Relaxed point defects in SrSiN2 (P21/c)

Each is one defect in a periodic cell, named by the atoms that it adds and removes. Nearby atoms may have rearranged, and its site needn't be the most stable one. Unless it was free, the lattice is the bulk crystal's, which may come from another functional.

One interstitial Au atom (AuN32Si16Sr16, charge +3), loosely relaxed in r2SCAN:
65
Lattice="3.7975 -7.2727 5.0527 3.7975 7.2727 5.0527 -4.3967 0 10.1026" pbc="T T T"
Sr 0.548 -0.575 3.409
Sr 2.122 -4.115 4.129
Sr 2.08 3.28 4.291
Si 3.31 6.314 4.738
Si 3.256 -1.046 4.905
N 2.695 0.655 4.85
N -1.142 -0.636 5.246
N 2.099 -1.972 5.708
N 2.295 5.409 5.743
Sr 1.002 0.59 6.69
N 4.41 -5.445 6.945
N 4.4 1.792 6.991
N 1.659 -4.339 7.131
N 1.669 2.99 7.051
Si 2.122 -2.636 7.27
Si 2.162 4.672 7.279
Sr -1.632 -0.774 7.597
Si 3.231 -4.62 7.88
Si 3.191 2.619 7.871
N 3.692 -2.916 8.025
N 3.683 4.301 8.098
N 0.943 -1.805 8.2
Sr 4.333 -0.476 8.452
Sr -0.086 -4.149 9.157
Sr -0.047 3.187 9.258
N 3.263 -5.289 9.439
N 3.065 1.882 9.408
N 0.503 0.626 9.526
Si 1.047 -1.074 9.713
N 6.593 0.724 9.726
Si 1.059 6.262 9.67
Au -1.417 0.015 10.101
Si 2.099 -6.206 10.243
Si 2.046 0.979 10.411
N 2.558 -0.705 10.475
N -3.339 -0.601 10.67
N -0.181 -1.767 10.772
N 0.092 5.423 10.802
Sr 3.28 4.015 10.854
Sr 3.226 -3.135 11.021
Sr 4.816 0.494 11.749
N 2.025 -5.6 11.848
N 2.006 1.646 11.96
N -0.568 -4.254 12.2
N -0.585 3.053 12.174
Si -0.031 4.68 12.333
Si -0.075 -2.563 12.392
Sr -1.221 0.805 12.598
Si 1.032 -4.684 12.854
Si 0.986 2.615 12.916
N 1.522 -2.993 13.052
N 1.541 4.243 13.072
N 4.748 -1.772 13.208
N -1.05 5.649 13.291
N -1.066 -1.645 13.4
Sr 2.078 -0.498 13.521
N 0.864 1.876 14.45
N 1.136 -5.483 14.473
N 4.337 0.676 14.568
Si -0.089 -6.177 15.535
Si -0.104 1.032 15.578
N 0.419 -0.653 15.735
Sr 0.998 4.109 15.99
Sr 1.038 -3.102 16.099
Sr 2.675 0.522 16.777

One interstitial Au atom (AuN32Si16Sr16, charge +1), loosely relaxed in r2SCAN:
65
Lattice="3.7975 -7.2727 5.0527 3.7975 7.2727 5.0527 -4.3967 0 10.1026" pbc="T T T"
Sr 0.455 -0.565 3.532
Sr 2.214 -4.14 4.143
Sr 2.126 3.084 4.232
N 2.737 0.593 4.707
Si 3.262 6.234 4.677
Si 3.271 -1.098 4.861
N -1.132 -0.663 5.538
N 2.182 5.289 5.596
N 2.139 -1.986 5.762
Sr 1.039 0.508 6.762
N 4.232 -5.697 7.027
N 4.335 1.659 6.984
N 1.727 2.998 7.057
N 1.626 -4.346 7.216
Si 2.282 4.681 7.17
Si 2.15 -2.659 7.33
Si 3.256 2.623 7.871
N 3.818 4.299 7.938
Si 3.183 -4.711 7.955
N 3.718 -3.017 8.062
Sr -1.708 -0.805 8.244
N 1.267 5.632 8.192
N 1.009 -1.775 8.262
Sr 4.363 -0.529 8.439
Sr 0.275 3.474 9.032
Sr -0.07 -4.169 9.272
N 3.161 2.054 9.484
N 3.19 -5.317 9.563
N 0.617 0.704 9.561
N 6.446 0.622 9.684
Si 1.04 -1.013 9.791
Au -1.277 1.467 9.755
Si 1.143 6.259 9.795
N 2.629 -0.634 10.446
Si 2.13 1.056 10.399
Si 2.087 -6.254 10.458
N -3.382 -0.649 10.468
N 0.095 5.284 10.733
N -0.098 -1.776 10.795
Sr 3.267 -3.068 10.884
Sr 3.3 4.089 11.042
Sr 4.832 0.502 11.752
N 2.065 1.618 12
N 1.936 -5.696 12.051
N -0.575 -4.23 12.061
Sr -1.262 0.371 12.203
Si -0.024 -2.567 12.297
N -0.599 2.93 12.289
Si -0.025 4.589 12.309
Si 0.934 -4.613 12.87
N 1.577 -2.976 12.955
Si 0.986 2.525 12.957
N 1.532 4.181 13.072
N -1.072 5.602 13.196
N -1.058 -1.797 13.41
Sr 2.123 -0.502 13.552
N 0.599 -5.126 14.507
N 0.989 1.835 14.522
N 4.357 0.633 14.703
Si -0.216 -6.282 15.519
Si -0.086 0.972 15.527
N 0.434 -0.712 15.689
Sr 1.04 4.14 15.99
Sr 1.05 -3.153 16.112
Sr 2.687 0.52 16.802

One interstitial Au atom (AuN32Si16Sr16, charge +2, atomic moments summing to 0.7 μB), loosely relaxed in r2SCAN:
65
Lattice="3.7975 -7.2727 5.0527 3.7975 7.2727 5.0527 -4.3967 0 10.1026" pbc="T T T"
Sr 0.457 -0.571 3.551
Sr 2.2 -4.131 4.149
Sr 2.104 3.046 4.253
N 2.745 0.588 4.698
Si 3.28 6.228 4.668
Si 3.282 -1.1 4.864
N -1.132 -0.665 5.555
N 2.181 5.31 5.588
N 2.149 -1.982 5.769
Sr 1.061 0.496 6.756
N 4.202 -5.713 7.041
N 4.339 1.669 6.974
N 1.739 3.011 7.036
N 1.613 -4.343 7.225
Si 2.297 4.692 7.163
Si 2.145 -2.66 7.335
Si 3.265 2.635 7.864
N 3.829 4.308 7.925
Si 3.165 -4.714 7.97
N 3.71 -3.023 8.074
N 1.292 5.649 8.186
N 1.007 -1.77 8.266
Sr -1.663 -0.83 8.275
Sr 4.361 -0.519 8.43
Sr 0.247 3.51 8.956
Sr -0.059 -4.17 9.275
N 3.158 2.056 9.469
N 3.177 -5.308 9.588
N 0.599 0.714 9.568
N 6.464 0.612 9.66
Si 1.037 -1.005 9.794
Au -1.29 1.494 9.754
Si 1.155 6.252 9.792
N 2.625 -0.621 10.435
Si 2.125 1.066 10.386
Si 2.087 -6.263 10.476
N -3.367 -0.647 10.458
N 0.095 5.269 10.716
N -0.1 -1.778 10.794
Sr 3.273 -3.034 10.854
Sr 3.297 4.084 11.034
Sr 4.827 0.522 11.743
N 2.061 1.621 11.99
N 1.881 -5.738 12.082
N -0.578 -4.229 12.074
Sr -1.27 0.335 12.199
Si -0.016 -2.565 12.296
N -0.6 2.922 12.275
Si -0.006 4.589 12.288
Si 0.922 -4.609 12.889
N 1.586 -2.984 12.946
Si 1 2.516 12.959
N 1.527 4.173 13.066
N -1.072 5.563 13.195
N -1.048 -1.808 13.417
Sr 2.117 -0.506 13.556
N 0.582 -5.104 14.532
N 0.988 1.839 14.521
N 4.359 0.623 14.713
Si -0.215 -6.284 15.532
Si -0.081 0.967 15.526
N 0.445 -0.711 15.692
Sr 1.051 4.128 15.996
Sr 1.029 -3.129 16.141
Sr 2.686 0.527 16.808
